Relaxed structures from a DFT study of the etch step (*Si)3Si• + C2F6(g) → (*Si)3SiF + CF3(CF2)(g) (the dangling bond taking F from C2F6) on Si(111), with one F on each top Si atom

They can include metastable forms and reference structures, such as a clean host or a free molecule. Learned potentials proposed many of the starting structures, and made any amorphous part.

A slab (8 F, 9 H and 54 Si atoms, net moment 1 μB), relaxed in r2SCAN+rVV10 with the first 27 atoms held:
71
Lattice="11.531 0 0 -5.7655 9.9861 0 0 0 22.5" pbc="T T F"
H 1.922 1.11 6
H 5.765 1.11 6
H 9.609 1.11 6
H 0 4.438 6
H 3.844 4.438 6
H 7.687 4.438 6
H -1.922 7.767 6
H 1.922 7.767 6
H 5.766 7.767 6
Si 1.922 1.11 7.495
Si 5.765 1.11 7.495
Si 9.609 1.11 7.495
Si 0 4.438 7.495
Si 3.844 4.438 7.495
Si 7.687 4.438 7.495
Si -1.922 7.767 7.495
Si 1.922 7.767 7.495
Si 5.766 7.767 7.495
Si 0 0 8.28
Si 3.844 0 8.28
Si 7.687 0 8.28
Si -1.922 3.329 8.28
Si 1.922 3.329 8.28
Si 5.766 3.329 8.28
Si -3.844 6.657 8.28
Si 0 6.657 8.28
Si 3.844 6.657 8.28
Si 0 0 10.628
Si 7.688 0 10.628
Si -1.921 3.328 10.628
Si 1.924 3.33 10.631
Si 5.764 3.33 10.631
Si -3.842 6.658 10.626
Si -0.001 6.658 10.626
Si 3.844 6.655 10.631
Si -1.922 9.984 10.626
Si 0.002 2.219 11.412
Si 3.845 2.213 11.416
Si 7.688 2.219 11.412
Si -1.921 5.548 11.412
Si 1.918 5.55 11.415
Si 5.771 5.55 11.416
Si -3.842 8.876 11.412
Si 0 8.876 11.412
Si 3.845 8.875 11.412
Si 0 2.218 13.767
Si 3.845 2.219 13.776
Si 7.689 2.218 13.767
Si -1.921 5.548 13.767
Si 1.922 5.548 13.775
Si 5.766 5.547 13.776
Si -3.843 8.876 13.767
Si 0 8.876 13.767
Si 3.844 8.877 13.767
Si 1.922 1.109 14.527
Si 5.768 1.109 14.527
Si 9.61 1.109 14.526
Si 0 4.436 14.527
Si 3.845 4.438 14.47
Si 7.689 4.436 14.527
Si -1.921 7.766 14.524
Si 1.924 7.768 14.527
Si 5.766 7.767 14.527
F 1.919 1.11 16.131
F 5.773 1.109 16.131
F 9.611 1.108 16.129
F 0 4.433 16.131
F 7.692 4.432 16.131
F -1.92 7.766 16.128
F 1.926 7.77 16.131
F 5.764 7.771 16.131

A slab (8 F, 9 H and 54 Si atoms, net moment 1 μB), relaxed in r2SCAN+rVV10 with the first 27 atoms held:
71
Lattice="11.531 0 0 -5.7655 9.9861 0 0 0 27.5" pbc="T T F"
H 1.922 1.11 6
H 5.765 1.11 6
H 9.609 1.11 6
H 0 4.438 6
H 3.844 4.438 6
H 7.687 4.438 6
H -1.922 7.767 6
H 1.922 7.767 6
H 5.766 7.767 6
Si 1.922 1.11 7.495
Si 5.765 1.11 7.495
Si 9.609 1.11 7.495
Si 0 4.438 7.495
Si 3.844 4.438 7.495
Si 7.687 4.438 7.495
Si -1.922 7.767 7.495
Si 1.922 7.767 7.495
Si 5.766 7.767 7.495
Si 0 0 8.28
Si 3.844 0 8.28
Si 7.687 0 8.28
Si -1.922 3.329 8.28
Si 1.922 3.329 8.28
Si 5.766 3.329 8.28
Si -3.844 6.657 8.28
Si 0 6.657 8.28
Si 3.844 6.657 8.28
Si 0.001 -0.001 10.628
Si 7.689 0 10.629
Si -1.92 3.329 10.628
Si 1.925 3.329 10.631
Si 5.764 3.33 10.631
Si -3.841 6.657 10.626
Si 0 6.659 10.625
Si 3.844 6.656 10.631
Si -1.922 9.984 10.625
Si 0.003 2.22 11.41
Si 3.845 2.213 11.417
Si 7.688 2.219 11.412
Si -1.919 5.548 11.411
Si 1.919 5.55 11.416
Si 5.771 5.549 11.416
Si -3.843 8.875 11.412
Si 0.001 8.876 11.41
Si 3.846 8.876 11.413
Si 0.001 2.218 13.765
Si 3.844 2.219 13.778
Si 7.688 2.219 13.767
Si -1.921 5.546 13.768
Si 1.925 5.548 13.776
Si 5.766 5.547 13.777
Si -3.843 8.876 13.768
Si 0.002 8.878 13.766
Si 3.846 8.876 13.769
Si 1.922 1.11 14.528
Si 5.768 1.11 14.528
Si 9.611 1.109 14.524
Si 0.003 4.436 14.527
Si 3.845 4.437 14.472
Si 7.689 4.437 14.528
Si -1.92 7.766 14.524
Si 1.925 7.768 14.528
Si 5.767 7.767 14.529
F 1.914 1.11 16.132
F 5.774 1.106 16.132
F 9.612 1.112 16.128
F -0.001 4.429 16.13
F 7.69 4.435 16.132
F -1.919 7.767 16.127
F 1.924 7.772 16.132
F 5.765 7.769 16.133

A slab (2 C, 14 F, 9 H and 54 Si atoms, net moment 1 μB), relaxed in r2SCAN+rVV10 with the first 27 atoms held:
79
Lattice="11.531 0 0 -5.7655 9.9861 0 0 0 27.5" pbc="T T F"
H 1.922 1.11 6
H 5.765 1.11 6
H 9.609 1.11 6
H 0 4.438 6
H 3.844 4.438 6
H 7.687 4.438 6
H -1.922 7.767 6
H 1.922 7.767 6
H 5.766 7.767 6
Si 1.922 1.11 7.495
Si 5.765 1.11 7.495
Si 9.609 1.11 7.495
Si 0 4.438 7.495
Si 3.844 4.438 7.495
Si 7.687 4.438 7.495
Si -1.922 7.767 7.495
Si 1.922 7.767 7.495
Si 5.766 7.767 7.495
Si 0 0 8.28
Si 3.844 0 8.28
Si 7.687 0 8.28
Si -1.922 3.329 8.28
Si 1.922 3.329 8.28
Si 5.766 3.329 8.28
Si -3.844 6.657 8.28
Si 0 6.657 8.28
Si 3.844 6.657 8.28
Si 0 0 10.629
Si 7.689 0.001 10.629
Si -1.922 3.328 10.629
Si 1.924 3.331 10.632
Si 5.763 3.329 10.633
Si -3.841 6.658 10.625
Si -0.001 6.659 10.623
Si 3.845 6.654 10.633
Si -1.924 9.984 10.623
Si 0.002 2.219 11.413
Si 3.844 2.21 11.417
Si 7.686 2.219 11.416
Si -1.919 5.549 11.408
Si 1.916 5.553 11.416
Si 5.774 5.55 11.419
Si -3.843 8.874 11.412
Si -0.001 8.877 11.405
Si 3.845 8.874 11.415
Si 0 2.219 13.769
Si 3.841 2.217 13.776
Si 7.687 2.218 13.774
Si -1.917 5.548 13.762
Si 5.767 5.544 13.779
Si 1.922 5.552 13.774
Si -3.845 8.874 13.768
Si -0.003 8.879 13.758
Si 3.844 8.876 13.773
Si 1.919 1.106 14.529
Si 5.764 1.107 14.53
Si 9.611 1.109 14.528
Si 0.004 4.437 14.529
Si 3.841 4.436 14.452
Si 7.696 4.439 14.528
Si -1.92 7.767 14.522
Si 1.917 7.773 14.526
Si 5.765 7.763 14.533
F 1.911 1.099 16.133
F 5.762 1.089 16.135
F 9.614 1.109 16.133
F 0.008 4.435 16.134
F 7.727 4.447 16.132
F -1.915 7.766 16.126
F 1.898 7.794 16.13
F 5.77 7.765 16.138
F 3.646 5.923 17.438
F 5.342 3.758 17.452
F 3.252 3.222 17.697
C 4.295 3.817 18.281
C 3.957 5.297 18.58
F 5.005 5.898 19.131
F 4.592 3.179 19.404
F 2.919 5.367 19.406

A slab (2 C, 14 F, 9 H and 54 Si atoms, net moment 1 μB), relaxed in r2SCAN+rVV10 with the first 27 atoms held:
79
Lattice="11.531 0 0 -5.7655 9.9861 0 0 0 27.5" pbc="T T F"
H 1.922 1.11 6
H 5.765 1.11 6
H 9.609 1.11 6
H 0 4.438 6
H 3.844 4.438 6
H 7.687 4.438 6
H -1.922 7.767 6
H 1.922 7.767 6
H 5.766 7.767 6
Si 1.922 1.11 7.495
Si 5.765 1.11 7.495
Si 9.609 1.11 7.495
Si 0 4.438 7.495
Si 3.844 4.438 7.495
Si 7.687 4.438 7.495
Si -1.922 7.767 7.495
Si 1.922 7.767 7.495
Si 5.766 7.767 7.495
Si 0 0 8.28
Si 3.844 0 8.28
Si 7.687 0 8.28
Si -1.922 3.329 8.28
Si 1.922 3.329 8.28
Si 5.766 3.329 8.28
Si -3.844 6.657 8.28
Si 0 6.657 8.28
Si 3.844 6.657 8.28
Si 0 -0.001 10.628
Si 3.844 -0.001 10.626
Si 7.689 0.001 10.629
Si -1.922 3.328 10.627
Si 1.926 3.329 10.633
Si 5.761 3.328 10.635
Si -3.843 6.656 10.624
Si 0.001 6.66 10.622
Si 3.847 6.654 10.633
Si 0.001 2.219 11.41
Si 3.843 2.211 11.429
Si 7.686 2.22 11.415
Si -1.917 5.55 11.402
Si 5.774 5.548 11.423
Si 1.918 5.551 11.412
Si -3.842 8.873 11.407
Si 0 8.877 11.41
Si 3.845 8.874 11.413
Si -0.002 2.219 13.764
Si 3.839 2.22 13.795
Si 7.688 2.221 13.772
Si 5.768 5.543 13.785
Si -1.914 5.552 13.753
Si 1.92 5.551 13.77
Si -3.844 8.872 13.76
Si 0 8.88 13.765
Si 3.845 8.876 13.769
Si 1.911 1.1 14.528
Si 5.769 1.11 14.535
Si 9.61 1.109 14.526
Si 0.002 4.437 14.523
Si 3.838 4.444 14.469
Si 7.704 4.441 14.525
Si -1.92 7.767 14.52
Si 1.922 7.769 14.526
Si 5.766 7.765 14.529
F 1.872 1.068 16.13
F 5.787 1.088 16.141
F 9.613 1.11 16.13
F 0 4.435 16.127
F 7.764 4.451 16.128
F -1.922 7.763 16.123
F 1.924 7.769 16.131
F 5.767 7.772 16.134
F 5.428 3.821 17.373
F 3.615 2.644 17.575
C 4.435 3.486 18.204
F 3.761 4.583 18.533
F 5.69 1.719 19.128
C 5.019 2.815 19.469
F 5.843 3.662 20.082
F 4.031 2.486 20.297

A slab (9 F, 9 H and 54 Si atoms), relaxed in r2SCAN+rVV10 with the first 27 atoms held:
72
Lattice="11.531 0 0 -5.7655 9.9861 0 0 0 27.5" pbc="T T F"
H 1.922 1.11 6
H 5.765 1.11 6
H 9.609 1.11 6
H 0 4.438 6
H 3.844 4.438 6
H 7.687 4.438 6
H -1.922 7.767 6
H 1.922 7.767 6
H 5.766 7.767 6
Si 1.922 1.11 7.495
Si 5.765 1.11 7.495
Si 9.609 1.11 7.495
Si 0 4.438 7.495
Si 3.844 4.438 7.495
Si 7.687 4.438 7.495
Si -1.922 7.767 7.495
Si 1.922 7.767 7.495
Si 5.766 7.767 7.495
Si 0 0 8.28
Si 3.844 0 8.28
Si 7.687 0 8.28
Si -1.922 3.329 8.28
Si 1.922 3.329 8.28
Si 5.766 3.329 8.28
Si -3.844 6.657 8.28
Si 0 6.657 8.28
Si 3.844 6.657 8.28
Si 0 0 10.628
Si 3.844 0 10.628
Si 7.688 0 10.628
Si -1.922 3.329 10.628
Si 1.922 3.329 10.628
Si 5.766 3.328 10.628
Si -3.843 6.657 10.628
Si 0 6.657 10.628
Si 3.844 6.657 10.628
Si 0.001 2.219 11.414
Si 3.845 2.219 11.415
Si 7.688 2.219 11.414
Si -1.921 5.547 11.414
Si 1.923 5.547 11.414
Si 5.766 5.547 11.413
Si -3.843 8.876 11.413
Si 0.001 8.876 11.414
Si 3.844 8.876 11.414
Si 0 2.219 13.768
Si 3.844 2.219 13.771
Si 7.688 2.219 13.768
Si -1.922 5.548 13.769
Si 1.922 5.548 13.769
Si 5.766 5.548 13.768
Si -3.843 8.876 13.768
Si 0 8.876 13.768
Si 3.844 8.876 13.769
Si 1.922 1.109 14.526
Si 5.767 1.108 14.526
Si 9.61 1.109 14.526
Si 0.001 4.438 14.526
Si 3.845 4.439 14.527
Si 7.688 4.437 14.526
Si -1.921 7.767 14.526
Si 1.923 7.766 14.526
Si 5.767 7.766 14.526
F 1.921 1.107 16.129
F 5.769 1.107 16.129
F 9.611 1.11 16.129
F 0.002 4.437 16.129
F 3.846 4.44 16.129
F 7.688 4.437 16.128
F -1.921 7.767 16.129
F 1.923 7.766 16.129
F 5.769 7.765 16.128

A molecule (2 C and 5 F atoms, net moment 1 μB), relaxed in r2SCAN+rVV10:
7
pbc="F F F"
C 0.318 0.547 -0.673
F -0.283 1.72 -0.619
F 1.63 0.658 -0.577
C -0.279 -0.492 0.252
F -1.585 -0.614 0.016
F -0.118 -0.15 1.543
F 0.317 -1.669 0.059
